Relaxed surfaces of LiReO4 (C2/m)

Miller indices refer to the conventional cell with roughly a = 10.4 Å, b = 9.4 Å, c = 7.1 Å, beta = 106.5°. A slab's termination, or an adsorbate's site, needn't be the most stable one. Unless it was free, the lattice is the bulk crystal's, which may come from another functional.

A (110) slab (8 Li, 32 O and 8 Re atoms), relaxed in r2SCAN:
48
Lattice="6.9557 0 0 1.4058 6.8675 0 0 0 26.6347" pbc="T T F"
O 5.522 5.199 7.213
O 1.395 5.723 7.512
O 2.234 0.582 7.616
O 3.276 3.201 7.597
Li 3.481 5.262 7.712
O 5.061 1.044 7.769
Li 7.098 1.076 8.028
Re 3.494 1.617 8.229
O 7.234 3.216 8.161
Re 6.941 4.916 8.153
O 3.659 4.95 9.701
O 6.67 5.479 9.76
O 3.399 1.62 9.95
O 0.369 1.148 9.984
Re 3.45 4.954 11.408
Re 6.971 1.693 11.578
O 6.685 3.387 11.568
Li 6.799 5.506 11.833
O 1.886 5.598 11.755
Li 3.461 1.288 12.007
O 3.541 3.357 12.034
O 5.515 0.918 12.124
O 4.702 5.939 12.128
O 1.386 1.398 12.608
O 6.976 5.47 14.027
O 3.659 0.929 14.507
O 2.846 5.95 14.511
O 4.82 3.51 14.601
Li 4.9 5.58 14.628
Li 1.562 1.362 14.801
O 6.475 1.269 14.879
O 1.676 3.48 15.067
Re 1.39 5.174 15.057
Re 4.912 1.913 15.226
O 4.962 5.248 16.685
O 7.992 5.719 16.65
O 1.691 1.389 16.874
O 4.703 1.918 16.933
Re 4.867 5.251 18.406
Re 1.42 1.951 18.481
O 1.127 3.651 18.474
Li 1.263 5.792 18.606
Li 4.881 1.606 18.923
O 3.301 5.823 18.865
O 5.086 3.666 19.038
O 6.128 6.286 19.018
O 6.966 1.144 19.122
O 2.84 1.669 19.422

A (001) slab (8 Li, 32 O and 8 Re atoms), relaxed in r2SCAN with the first 23 atoms held:
48
Lattice="7.0099 0 0 -0.6867 6.9762 0 0 0 28.1422" pbc="T T F"
O 1.818 0.293 11.662
O 6.209 5.138 11.662
O 2.074 4.474 11.892
Li 6.674 0.305 11.971
O 4.564 0.396 12.231
O 6.376 2.395 12.231
Re 2.996 0.502 12.924
Re 6.117 3.946 12.924
O 2.737 2.053 13.617
O 4.549 4.051 13.617
Li 2.439 4.143 13.877
O -0.658 6.95 13.956
O 0.285 4.154 14.186
O 2.217 6.285 14.186
Re 6.879 0.118 15.668
O 0.184 1.75 16.101
O 2.485 4.101 16.051
O 4.599 6.622 16.101
Li 0.274 3.831 16.272
Li 2.537 6.328 16.272
O 3.315 1.433 16.443
O 5.222 3.537 16.443
O 0.326 6.058 16.493
O 5.729 1.161 7.249
Re 5.479 1.387 8.914
O 3.858 0.928 9.305
O 5.778 3.046 9.305
O 1.011 5.437 9.432
Li 1.863 0.676 9.713
O 1.846 2.76 9.673
O 3.757 4.869 9.673
Li 5.833 5.056 9.713
O 6.615 0.358 9.788
Re 2.18 4.378 10.163
Re 3.631 3.063 16.875
O 0.545 3.91 18.438
O 2.485 6.05 18.438
Li 0.333 6.052 18.524
O 3.484 3.196 18.586
O 0.78 1.119 18.955
O 5.286 6.09 18.955
Re 0.517 2.67 19.671
Re 3.716 6.201 19.671
O 4.164 0.745 20.443
O 5.989 2.759 20.443
Li 3.884 2.834 20.534
O 1.742 2.921 20.849
O 3.587 4.957 20.849

A (010) slab (12 Li, 48 O and 12 Re atoms), relaxed in r2SCAN:
72
Lattice="6.9557 0 0 2.8116 9.9999 0 0 0 30.4743" pbc="T T F"
O 1.44 0.072 7.211
O 8.327 9.928 7.211
Li 3.478 0 7.804
Re 0 0 8.173
O 3.656 1.368 9.182
O 6.882 1.415 9.16
O 2.885 8.585 9.16
O 6.112 8.632 9.182
Re 3.476 2.312 10.612
Li 6.845 2.863 10.645
O 1.926 3.073 10.587
O 7.841 6.927 10.587
Li 2.922 7.137 10.645
Re 6.291 7.688 10.612
O 4.754 3.487 10.668
O 5.014 6.513 10.668
O 6.591 1.364 11.907
O 6.95 4.606 11.935
O 2.818 5.393 11.935
O 3.176 8.636 11.907
O 3.574 1.334 12.021
O 6.193 8.666 12.021
Li 4.884 5 12.17
Re 0 0 12.888
Re 1.406 5 12.873
Li 3.478 0 13.585
O 1.405 0.382 13.83
O 4.688 3.681 13.818
O 5.079 6.319 13.818
O 8.362 9.618 13.83
O 1.757 3.637 13.861
O 8.01 6.363 13.861
O 3.665 1.468 15.237
Li 1.558 2.035 15.237
O 6.467 2.066 15.237
Re 4.874 2.734 15.237
Re 4.893 7.266 15.237
O 3.3 7.934 15.237
Li 8.209 7.965 15.237
O 6.102 8.532 15.237
O 1.405 0.382 16.645
O 1.757 3.637 16.614
O 8.01 6.363 16.614
O 8.362 9.618 16.645
O 4.688 3.681 16.656
O 5.079 6.319 16.656
Li 3.478 0 16.889
Re 0 0 17.586
Re 1.406 5 17.601
Li 4.884 5 18.305
O 3.574 1.334 18.453
O 6.95 4.606 18.539
O 2.818 5.393 18.539
O 6.193 8.666 18.453
O 6.591 1.364 18.567
O 3.176 8.636 18.567
Li 6.845 2.863 19.829
O 4.754 3.487 19.806
O 5.014 6.513 19.806
Li 2.922 7.137 19.829
Re 3.476 2.312 19.862
O 1.926 3.073 19.887
O 7.841 6.927 19.887
Re 6.291 7.688 19.862
O 3.656 1.368 21.292
O 6.882 1.415 21.314
O 2.885 8.585 21.314
O 6.112 8.632 21.292
Re 0 0 22.301
Li 3.478 0 22.67
O 1.44 0.072 23.263
O 8.327 9.928 23.263

A (11-1) slab (8 Li, 32 O and 8 Re atoms), relaxed in r2SCAN:
48
Lattice="7.0099 0 0 -0.7083 8.8012 0 0 0 23.9752" pbc="T T F"
O 6.527 0.263 7.315
O 5.148 2.695 7.284
O 3.656 0.352 7.519
O 3.603 5.771 7.642
O 6.475 5.763 7.615
Li 1.547 0.337 7.812
Re 5.155 1.123 7.942
Li 1.523 5.952 7.997
Re 5.049 5.764 8.593
O 1.3 1.929 8.902
O 1.028 7.602 9.074
O 1.678 4.657 9.402
O 5.042 7.188 9.584
O 5.274 1.261 9.681
O 5.092 4.404 9.654
Re 1.633 3.097 10.127
O 3.161 2.737 10.807
Re 0.863 7.673 10.815
Li 5.199 2.866 10.965
Li 4.619 8.486 11.107
O 0.485 0.131 11.299
O 0.394 3.054 11.359
O 0.291 6.183 11.443
O 2.415 8.037 11.458
O 2.492 5.038 12.517
O 4.615 6.892 12.532
O 5.22 1.22 12.616
O 5.13 4.143 12.676
Li 0.288 4.589 12.868
Li 0.416 1.408 13.01
O 2.454 1.537 13.168
Re 4.043 5.402 13.16
Re 3.982 1.177 13.848
O 0.341 3.013 14.294
O -0.185 8.671 14.321
O -0.135 5.887 14.391
O 3.228 8.418 14.574
O 3.879 5.473 14.901
O 4.315 2.345 15.074
Re -0.143 7.311 15.383
Re 0.46 3.151 16.033
Li 3.384 7.123 15.978
Li 4.068 3.937 16.163
O 1.304 7.304 16.333
O 5.441 7.312 16.361
O 1.959 3.922 16.456
O 0.467 1.579 16.691
O 6.098 4.011 16.66

A (11-1) slab (12 Li, 48 O and 12 Re atoms), relaxed in r2SCAN:
72
Lattice="7.0099 0 0 -0.7083 8.8012 0 0 0 29.2827" pbc="T T F"
O 6.569 0.304 7.341
O 5.146 2.71 7.31
O 3.693 0.339 7.522
O 6.488 5.711 7.642
O 3.616 5.751 7.661
Li 1.585 0.345 7.81
Re 5.175 1.134 7.961
Li 1.536 5.908 8.011
Re 5.059 5.735 8.616
O 1.411 1.9 8.973
O 1.01 7.585 9.029
O 1.756 4.634 9.456
O 5.067 7.168 9.598
O 5.279 1.266 9.701
O 5.087 4.381 9.684
Re 1.697 3.082 10.197
Re 0.875 7.655 10.772
O 3.195 2.739 10.949
Li 5.231 2.877 11.04
Li 4.607 8.477 11.123
O 0.518 0.115 11.303
O 0.425 3.044 11.397
O 0.316 6.162 11.407
O 2.442 8.005 11.371
O 5.296 1.299 12.632
O 4.564 6.983 12.602
O 5.167 4.255 12.675
O 2.491 5.062 12.673
Li 0.27 4.605 12.823
Li 0.483 1.38 12.992
Re 4.065 5.469 13.242
O 2.544 1.282 13.33
Re 4.144 1.261 13.948
O 0.233 2.99 14.302
O -0.119 5.91 14.312
O -0.2 8.697 14.394
O 3.712 8.652 14.889
O 4.339 2.638 14.971
O 3.987 5.558 14.981
Re 0.076 7.286 15.335
Re 0.155 3.079 16.04
O 1.676 7.266 15.953
Li 3.737 7.168 16.291
Li 3.95 3.943 16.459
O 1.729 3.486 16.61
O 6.063 4.293 16.608
O 6.666 1.565 16.681
O 5.934 7.249 16.651
O 1.778 0.543 17.911
O 3.904 2.386 17.876
O 3.795 5.504 17.886
O 3.702 8.433 17.979
Li 6.623 0.07 18.16
Li 5.999 5.67 18.243
O 1.025 5.809 18.333
Re 3.345 0.893 18.51
Re 2.523 5.466 19.085
O 6.143 4.166 19.599
O 5.951 7.281 19.582
O 6.163 1.38 19.685
O 2.464 3.913 19.827
O 3.21 0.962 20.254
O 2.809 6.647 20.309
Re 6.171 2.812 20.666
Li 2.684 2.64 21.271
Re 6.055 7.414 21.321
Li 2.635 8.203 21.473
O 0.604 2.797 21.622
O 4.742 2.837 21.641
O 0.527 8.208 21.761
O 4.661 8.243 21.942
O 6.084 5.838 21.973

A (112) slab (16 Li, 64 O and 16 Re atoms), relaxed in r2SCAN with the first 48 atoms held:
96
Lattice="7.0099 0 0 -2.7683 16.6248 0 0 0 28.4921" pbc="T T F"
O 1.088 12.038 11.471
Re 4.089 4.015 11.695
Li -0.35 8.42 11.676
Li 0.434 3.07 11.939
O 2.496 3.408 11.901
O 5.233 2.734 12.033
O 4.505 8.305 11.964
Re -0.481 11.856 12.148
O 2.9 13.868 12.276
O 4.404 5.334 12.748
O -0.573 10.256 12.822
O -1.402 15.907 12.803
O 0.525 4.905 12.934
O 3.562 10.957 12.88
O 2.733 16.608 12.86
O -0.74 12.996 13.407
Re 2.641 15.008 13.535
O -0.305 7.506 13.649
O 0.423 1.934 13.718
Li 4.494 7.17 13.743
O 2.432 6.832 13.781
Li 5.279 1.82 14.006
Re 0.839 6.225 13.987
O 1.072 14.826 14.212
O 3.17 1.799 14.281
Re 3.403 10.4 14.505
Li -1.037 14.805 14.486
Li -0.253 9.455 14.749
O 1.809 9.793 14.711
O 4.546 9.119 14.843
O 3.819 14.691 14.774
Re 1.601 1.616 14.957
O 4.981 3.628 15.086
O 1.509 0.017 15.632
O 0.679 5.668 15.613
O 3.717 11.719 15.558
O 5.644 0.718 15.689
O 4.814 6.369 15.67
O -0.162 11.291 15.744
O 1.342 2.757 16.216
Re 4.723 4.769 16.345
O -0.264 8.32 16.528
O -0.991 13.891 16.459
O 1.746 13.217 16.591
Li 3.808 13.555 16.553
Li 4.592 8.205 16.816
Re 0.152 12.61 16.797
O 3.154 4.586 17.021
O 2.381 14.815 7.221
O 5.734 5.641 8.096
O 1.548 5.697 8.394
Li 3.612 5.805 8.645
Re 2.147 14.393 8.851
O 0.572 13.685 9.038
Re 0.032 5.626 9.227
O 3.396 13.259 9.322
Li -1.469 13.501 9.422
O 3.344 7.507 9.55
O 2.308 15.82 9.822
O 4.17 4.558 10.062
O 3.489 10.231 10.113
O -1.457 15.33 10.053
O 0.017 4.182 10.171
O -0.156 6.99 10.284
Re 3.249 8.68 10.808
O -1.624 12.143 10.87
O 0.331 1.175 10.952
O 3.097 0.66 11.058
Li 5.175 0.738 11.063
Li 3.222 12.102 11.07
Re -1.233 16.581 11.215
O 1.692 8.642 11.553
O 2.55 7.983 16.939
Re 5.475 0.044 17.277
Li 1.02 4.522 17.422
Li -0.934 15.886 17.43
O 1.144 15.965 17.434
O 3.911 15.45 17.54
O 5.866 4.482 17.622
Re 0.993 7.945 17.684
O 4.397 9.635 18.209
O 4.224 12.443 18.321
O 5.699 1.295 18.439
O 0.752 6.394 18.38
O 0.071 12.067 18.43
O 1.934 0.805 18.67
O 0.898 9.117 18.942
Li 5.711 3.124 19.07
O 0.845 3.366 19.17
Re 4.21 10.999 19.265
O 3.669 2.94 19.454
Re 2.095 2.231 19.641
Li 0.629 10.82 19.847
O 2.693 10.928 20.098
O -1.493 10.983 20.396
O 1.86 1.81 21.271

A (111) slab (12 Li, 48 O and 12 Re atoms), relaxed in r2SCAN:
72
Lattice="7.0099 0 0 -2.0816 10.6181 0 0 0 27.7123" pbc="T T F"
O 2.096 1.396 7.434
O 6.249 1.558 7.417
O 0.186 4.93 7.51
Li 4.18 1.358 7.743
Re 0.647 1.241 8.369
O 2.014 6.822 8.498
O 2.499 10.221 8.555
Re 0.471 6.058 8.753
O -0.837 7.219 8.787
Li 4.042 6.867 8.967
O -1.525 10.246 8.989
O 3.918 2.595 9.228
O 0.676 2.325 9.713
O 4.211 5.271 10.025
Re 2.63 9.603 10.157
O 0.502 5.205 10.261
O 3.791 8.282 10.287
Li -0.974 8.804 10.328
Re 3.998 3.645 10.588
O 1.071 9.033 10.591
O 5.174 0.243 11.229
Li 0.458 3.494 11.393
O 2.541 3.525 11.488
O 5.337 3.139 11.569
O -1.001 7.185 11.718
O -0.995 10.251 11.828
Li 3.859 7.113 12.034
O 1.763 6.929 12.351
Re 0.164 6.534 12.833
O 3.203 1.139 12.943
Li 5.22 1.629 13.026
Re 1.567 0.639 13.128
O 0.06 4.813 13.059
O 4.194 5.462 13.114
O 0.512 2.03 13.158
O 3.697 8.571 13.351
O -0.163 7.251 14.362
O 5.103 3.174 14.554
Re 4.048 4.565 14.584
O -0.661 10.36 14.599
O 5.555 0.391 14.653
Li 0.395 3.575 14.686
O 2.412 4.065 14.77
Re 3.37 9.288 14.879
O 1.77 8.893 15.361
Li -0.326 8.709 15.678
O 4.529 5.571 15.885
O 4.534 8.637 15.995
O 0.278 2.065 16.144
O 3.074 1.679 16.224
Li 5.157 1.71 16.32
O 0.441 4.961 16.483
Re 1.617 1.559 17.124
O 2.462 6.789 17.121
Li 4.508 7.018 17.384
O -0.258 7.54 17.425
O 3.032 10.617 17.451
Re 0.903 6.219 17.555
O -0.678 10.551 17.687
O 4.939 2.879 17.999
O 1.697 2.609 18.485
O 5.058 5.576 18.723
Li -0.509 8.955 18.745
O 4.37 8.603 18.926
Re 3.062 9.764 18.959
O 1.034 5.601 19.157
O 1.52 9 19.214
Re 4.968 3.963 19.343
Li 1.435 3.846 19.969
O 5.429 0.274 20.202
O -0.634 3.646 20.296
O 3.519 3.808 20.278

A (111) slab (12 Li, 48 O and 12 Re atoms), relaxed in r2SCAN with the first 41 atoms held:
72
Lattice="7.0099 0 0 -2.0816 10.6181 0 0 0 30.5327" pbc="T T F"
Re 1.526 0.657 11.475
O 4.249 5.514 11.659
O 3.586 8.481 11.847
O -0.053 7.341 12.707
O -0.715 10.308 12.895
O 5.501 0.351 13.136
O 5.233 3.222 13.066
Li 0.434 3.571 13.064
O 2.496 3.907 13.117
Re 4.089 4.547 13.079
Re 3.328 9.248 13.363
O 1.759 8.892 13.968
Li -0.35 8.8 14.227
O 4.404 5.54 14.444
O 0.423 2.005 14.48
O 0.525 5.078 14.51
O 4.505 8.613 14.474
Li 5.279 1.818 14.727
O 3.17 1.726 14.986
Re 1.601 1.371 15.591
O 2.432 6.711 15.837
O -0.573 10.267 15.818
Re 0.839 6.072 15.874
Li 4.494 7.047 15.889
O -0.305 7.396 15.888
O 5.644 0.31 16.059
O 4.981 3.277 16.247
O 1.342 2.137 17.107
O 0.679 5.104 17.294
O 4.814 5.765 17.535
O 4.546 8.636 17.465
Li -0.253 8.985 17.464
O 1.809 9.321 17.516
Re 3.403 9.961 17.479
Re 4.723 4.044 17.763
O 3.154 3.688 18.367
Li 1.045 3.596 18.626
O 5.799 0.336 18.844
O 5.9 3.409 18.873
O -0.264 7.419 18.879
O -0.162 10.492 18.909
O 3.133 10.496 7.189
O 1.246 9.005 8.625
Re 2.835 9.7 8.662
O 4.046 8.45 8.876
Li -0.759 8.697 8.991
O 5.064 0.228 9.954
O -0.909 7.042 10.032
O -0.775 10.286 10.08
Li 3.89 7.108 10.455
O 1.824 6.806 10.653
Re 0.235 6.495 11.233
O 3.076 1.41 11.471
Li 5.167 1.47 11.523
O 0.296 1.877 11.497
O 0.088 4.804 11.513
Li 4.595 7.347 19.021
O 2.553 7.021 19.183
Re 1 6.778 19.899
O 3.817 1.631 20.111
Re 2.254 0.921 20.237
Li 5.913 1.744 20.215
O 1.041 2.164 20.236
O 0.77 5.099 20.161
O 4.398 8.366 20.779
O 0.9 7.584 21.419
O 2.236 0.001 21.698
O 6.278 0.394 21.72
Re 4.217 9.351 22.194
Li 0.64 9.018 22.702
O 2.718 9.013 22.989
O -1.469 9.021 23.256

A (113) slab (24 Li, 96 O and 24 Re atoms), relaxed in r2SCAN with the first 82 atoms held:
144
Lattice="7.0099 0 0 -3.455 23.181 0 0 0 30.0536" pbc="T T F"
Li 2.51 18.28 11.501
O -0.74 12.799 11.566
O 4.404 5.113 11.842
O 0.401 18.292 11.776
O 0.525 4.71 12.078
O 1.072 14.712 12.143
Li -1.037 14.725 12.418
O 2.213 20.206 12.353
O -0.305 7.378 12.473
Re -1.168 18.193 12.47
Li 4.494 7.056 12.607
O -2.089 22.294 12.629
O 2.046 22.997 12.601
O 2.432 6.725 12.685
O 3.819 14.646 12.718
Re 0.839 6.148 12.963
Re 3.403 10.355 12.971
O 0.423 1.856 13.216
O 1.809 9.777 13.249
Li -0.253 9.446 13.328
O -1.259 16.687 13.334
O 2.875 17.39 13.305
Li 5.279 1.777 13.516
O 4.546 9.124 13.462
Re 1.954 21.49 13.465
O -1.426 19.478 13.581
O 3.17 1.79 13.791
O 3.717 11.792 13.857
O -0.162 11.389 14.093
O 0.385 21.391 14.159
O 4.981 3.703 14.368
Li -1.724 21.404 14.433
Re 1.601 1.691 14.485
O -0.991 14.057 14.488
O 0.679 5.791 14.644
O 4.814 6.494 14.616
Li 3.808 13.735 14.622
O 1.746 13.404 14.701
O 3.132 21.325 14.733
Re 0.152 12.826 14.978
Re 2.716 17.033 14.986
O -0.264 8.535 15.232
O 1.509 0.184 15.349
O 5.644 0.887 15.32
Li -0.939 16.125 15.343
O 1.123 16.456 15.264
Re 4.723 4.988 15.48
Li 4.592 8.456 15.531
O 3.859 15.803 15.477
O 1.342 2.975 15.596
O 2.483 8.469 15.806
O 3.03 18.471 15.872
O -0.849 18.068 16.108
O 3.154 4.889 16.174
Li 1.045 4.901 16.449
O 4.295 10.382 16.383
Re 0.914 8.369 16.5
O -1.678 20.736 16.503
O 4.128 13.173 16.631
Li 3.121 20.414 16.637
O 5.9 4.823 16.748
O -0.007 12.47 16.659
O 1.059 20.083 16.716
Re 5.484 0.531 17.001
Re -0.534 19.505 16.993
O -0.95 15.214 17.247
O 4.957 7.566 17.336
O 0.436 23.135 17.279
O 0.822 6.863 17.364
Li -1.626 22.804 17.358
Re 4.036 11.667 17.495
Li 3.905 15.135 17.546
O 3.173 22.482 17.492
O 0.655 9.654 17.612
O 1.796 15.147 17.821
O 5.799 1.969 17.887
O 1.92 1.566 18.123
O 2.467 11.568 18.189
O 3.608 17.061 18.399
O 1.09 4.234 18.518
Li 0.358 11.58 18.464
Re 0.227 15.048 18.515
O 1.687 20.529 7.257
Re 1.468 20.331 8.931
O -0.115 19.674 9.225
O 4.409 4.03 9.269
O 5.191 11.548 9.277
O 2.708 19.252 9.532
Li -2.179 19.525 9.579
O 0.997 11.582 9.668
Li 3.066 11.753 9.717
O 1.659 21.871 9.702
O -2.178 21.422 9.957
O 2.903 13.598 10.278
Re -0.547 11.491 10.449
O 0.367 0.826 10.576
O 3.112 0.25 10.739
Li 5.178 0.393 10.733
O 2.792 16.357 10.668
Re 4.119 3.688 10.91
Re -1.919 22.788 10.975
O 2.491 3.135 11.089
O -2.311 18.319 11.171
O 3.526 10.688 11.286
O 5.241 2.429 11.426
O -0.609 10.029 11.362
Re 2.639 14.835 11.448
Li 0.506 2.775 11.455
O 3.847 3.585 18.537
Li 5.95 3.88 18.708
O -0.681 19.139 18.67
O 3.42 19.868 18.735
O 5.181 11.544 18.792
Re 2.286 3.024 18.959
Re 4.794 7.079 18.991
Li 1.154 6.33 19.239
O 3.24 6.383 19.236
O 0.067 13.533 19.31
O -1.61 21.894 19.31
O 6.01 5.913 19.404
Li 3.249 21.843 19.431
Re 3.371 18.326 19.552
O -0.048 16.304 19.663
O 1.198 21.675 19.695
O 5.006 8.463 19.995
O 1.272 8.028 20.256
O 1.835 18.19 20.319
Li 5.05 10.359 20.394
O 0.169 10.625 20.437
Li -0.274 18.235 20.42
O 6.372 3.021 20.526
Re -0.337 21.661 20.482
O 6.549 0.224 20.721
O 2.319 2.716 20.655
O -2.41 18.205 20.748
O 2.996 10.252 20.784
Re 1.421 9.564 21.046
O -0.506 20.168 21.317
Re 6.374 1.69 21.627
O -0.441 22.95 21.622
Li 2.786 1.601 22.228
O 4.871 1.708 22.484
O 0.696 1.807 22.724
O 1.18 9.343 22.715

A (11-2) slab (16 Li, 64 O and 16 Re atoms), relaxed in r2SCAN:
96
Lattice="7.0099 0 0 -0.0216 14.3465 0 0 0 29.2413" pbc="T T F"
O 0.327 6.824 7.248
O 0.606 9.74 8.505
O 5.61 14.232 8.497
O 2.771 14.117 8.675
Re 0.677 6.665 8.902
Li 0.666 14.115 8.941
O 0.678 4.98 9.283
O 2.247 7.326 9.252
Re 4.265 13.793 9.485
O 0.758 12.31 9.571
O 5.33 2.995 9.656
O 2.52 2.91 9.827
Li 4.221 7.179 9.827
Li 0.414 3.119 9.908
O 6.405 7.41 9.854
Re 0.885 10.627 9.93
O 4.408 12.11 9.851
O 3.93 5.325 10.298
O 0.245 0.967 10.477
Re 3.952 3.607 10.485
O 2.46 10.255 10.53
O 4.32 0.336 10.974
Li 4.443 10.468 10.967
O 6.679 10.182 11.127
O 4.366 8.3 11.557
O 0.161 3.475 11.836
Li 6.606 8.031 11.845
Re 0.325 0.592 12.177
O 4.035 3.242 12.187
O 1.704 7.679 12.249
O 0.224 13.232 12.354
O 6.584 6.099 12.593
O 1.85 1.157 12.724
Li 3.912 1.136 12.848
Re 3.313 7.733 12.843
O 4.55 11.169 12.833
Li 6.697 11.122 13.049
O 6.05 1.249 13.156
Re 0.109 4.571 13.168
O 3.83 6.175 13.337
O 1.754 11.179 13.29
O 6.348 8.99 13.719
O 3.3 13.492 13.721
O 1.697 4.653 13.818
Re 3.266 11.781 13.844
Li 3.778 4.198 14.054
O 3.371 8.791 14.205
O 6.016 3.981 14.39
O 3.819 2.041 14.851
O 6.442 11.577 15.036
Li 6.057 1.823 15.187
O 1.128 1.368 15.423
Re 6.547 8.587 15.397
O 6.514 6.876 15.521
O 3.466 11.378 15.522
O 5.984 14.193 15.904
O 1.049 9.189 15.952
Re 2.716 1.45 16.074
O 3.785 4.772 16.085
Li 3.116 9.246 16.193
Li 5.923 4.885 16.393
O 5.264 9.199 16.409
Re 6.5 12.635 16.399
O 0.975 4.864 16.517
O 3.229 14.269 16.648
O 2.579 7.136 16.887
O 1.1 12.689 16.992
O 5.8 2.779 17.054
Re 2.5 5.429 17.064
O 2.664 2.546 17.405
Li 3.207 12.337 17.397
O 5.447 12.067 17.685
O 3.135 10.185 18.114
O 5.515 5.685 18.267
Li 5.37 9.9 18.274
O 0.343 10.113 18.711
Re 5.883 2.414 18.757
O 2.58 5.054 18.765
O 5.905 0.696 18.943
Li 2.411 2.902 19.334
Re 1.919 9.74 19.311
O 0.305 3.112 19.415
O 5.405 8.258 19.39
O 3.408 12.957 19.387
Li 5.593 13.189 19.414
O 4.505 3.026 19.585
O 2.046 8.058 19.67
Re 5.549 6.574 19.756
O 2.148 1.041 19.959
O 0.557 13.042 19.989
Li 2.137 6.252 20.3
Re 2.126 13.702 20.339
O 0.032 6.251 20.566
O 4.204 6.136 20.745
O 2.197 10.627 20.737
O 2.477 13.544 21.993

A (100) slab (12 Li, 48 O and 12 Re atoms), relaxed in r2SCAN:
72
Lattice="6.9557 0 0 0 9.4154 0 0 0 31.5947" pbc="T T F"
O 0.665 0 7.349
O 3.542 0 7.535
Li 5.594 0 8.059
Re 2.039 0 8.401
O 5.765 1.345 9.45
O 1.971 1.416 9.386
O 1.971 7.999 9.386
O 5.765 8.071 9.45
O 4.087 3.245 10.566
O 4.087 6.171 10.566
Re 5.521 2.329 10.841
Li 2.061 2.844 10.816
Li 2.061 6.572 10.816
Re 5.521 7.086 10.841
O 6.946 3.307 11.066
O 6.946 6.108 11.066
O 2.238 1.416 12.145
O 2.238 7.999 12.145
O 5.294 1.364 12.248
O 2.234 4.708 12.247
O 5.294 8.052 12.248
Li 0.144 4.708 12.761
O 5.051 4.708 12.861
Re 2.074 0 13.102
Re 3.449 4.708 13.506
O 0.5 0 13.797
Li 5.411 0 13.831
O 3.304 0 14.343
O 0.323 3.363 14.417
O 0.323 6.052 14.417
O 3.263 3.29 14.459
O 3.263 6.125 14.459
O 5.538 1.448 15.445
O 5.538 7.968 15.445
Li 3.478 1.717 15.797
Re 0 2.392 15.797
Re 0 7.024 15.797
Li 3.478 7.698 15.797
O 1.417 1.448 16.15
O 1.417 7.968 16.15
O 3.692 3.29 17.136
O 3.692 6.125 17.136
O 6.633 3.363 17.178
O 6.633 6.052 17.178
O 3.652 0 17.252
Li 1.545 0 17.764
O 6.456 0 17.797
Re 3.506 4.708 18.088
Re 4.881 0 18.492
O 1.904 4.708 18.734
Li 6.812 4.708 18.834
O 1.662 1.364 19.346
O 4.722 4.708 19.348
O 1.662 8.052 19.346
O 4.717 1.416 19.45
O 4.717 7.999 19.45
O 0.009 3.307 20.529
O 0.009 6.108 20.529
Re 1.435 2.329 20.753
Li 4.894 2.844 20.778
Li 4.894 6.572 20.778
Re 1.435 7.086 20.753
O 2.869 3.245 21.029
O 2.869 6.171 21.029
O 1.191 1.345 22.145
O 1.191 8.071 22.145
O 4.985 1.416 22.208
O 4.985 7.999 22.208
Re 4.917 0 23.194
Li 1.362 0 23.536
O 3.413 0 24.059
O 6.29 0 24.246
